Relaxed structures: Ti3PtO

One point defect at a time was put into Ti3PtO: O vacancy; Ti vacancy (14-fold site). The perfect cell has 40 atoms. Its lattice was held, and the atoms relaxed.

Ti3PtO (I4/mcm), relaxed in PBEsol:
{"group": "I4/mcm", "cell": {"a": 5.66, "c": 8.28}, "sites": [["O", "4c", 0, 0, 0], ["Pt", "4b", 0, 0.5, 0.25], ["Ti", "4a", 0, 0, 0.25], ["Ti", "8h", 0.212, 0.288, 0.5]]}

A neutral O vacancy in Ti3PtO (I4/mcm), 40-atom cell, relaxed in r2SCAN:
{"group": "I4/m", "cell": {"a": 8.022, "c": 16.852}, "sites": [["O", "2b", 0, 0, 0.5], ["O", "4c", 0, 0.5, 0], ["O", "4d", 0, 0.5, 0.25], ["O", "4e", 0, 0, 0.2508], ["Pt", "16i", 0.2481, 0.7505, 0.3767], ["Ti", "4e", 0, 0, 0.1243], ["Ti", "4e", 0, 0, 0.3754], ["Ti", "8g", 0, 0.5, 0.1244], ["Ti", "8h", 0.0378, 0.7487, 0.5], ["Ti", "8h", 0.0406, 0.7582, 0], ["Ti", "16i", 0.0473, 0.2501, 0.2503]]}

A neutral O vacancy in Ti3PtO (I4/mcm), 40-atom cell, relaxed in PBEsol:
{"group": "I4/m", "cell": {"a": 8.004, "c": 16.559}, "sites": [["O", "2b", 0, 0, 0.5], ["O", "4c", 0, 0.5, 0], ["O", "4d", 0, 0.5, 0.25], ["O", "4e", 0, 0, 0.2499], ["Pt", "16i", 0.2485, 0.7501, 0.3757], ["Ti", "4e", 0, 0, 0.1229], ["Ti", "4e", 0, 0, 0.3751], ["Ti", "8g", 0, 0.5, 0.1245], ["Ti", "8h", 0.0347, 0.7492, 0.5], ["Ti", "8h", 0.04, 0.7555, 0], ["Ti", "16i", 0.041, 0.2499, 0.2497]]}

A neutral Ti vacancy (14-fold site) in Ti3PtO (I4/mcm), 40-atom cell, relaxed in r2SCAN:
{"group": "I422", "cell": {"a": 8.022, "c": 16.852}, "sites": [["O", "4e", 0, 0, 0.1253], ["O", "4e", 0, 0, 0.3773], ["O", "8f", 0, 0.5, 0.1246], ["Pt", "8g", 0.2394, 0.2394, 0], ["Pt", "8j", 0.2441, 0.2559, 0.25], ["Ti", "2a", 0, 0, 0], ["Ti", "4c", 0, 0.5, 0], ["Ti", "4d", 0, 0.5, 0.25], ["Ti", "4e", 0, 0, 0.2525], ["Ti", "16k", 0.0461, 0.2508, 0.8714], ["Ti", "16k", 0.0461, 0.2464, 0.3829]]}

A neutral Ti vacancy (14-fold site) in Ti3PtO (I4/mcm), 40-atom cell, relaxed in PBEsol:
{"group": "I422", "cell": {"a": 8.004, "c": 16.559}, "sites": [["O", "4e", 0, 0, 0.1258], ["O", "4e", 0, 0, 0.3797], ["O", "8f", 0, 0.5, 0.1247], ["Pt", "8g", 0.2391, 0.2391, 0], ["Pt", "8j", 0.2444, 0.2556, 0.25], ["Ti", "2a", 0, 0, 0], ["Ti", "4c", 0, 0.5, 0], ["Ti", "4d", 0, 0.5, 0.25], ["Ti", "4e", 0, 0, 0.2532], ["Ti", "16k", 0.0406, 0.2507, 0.8715], ["Ti", "16k", 0.0408, 0.2461, 0.383]]}
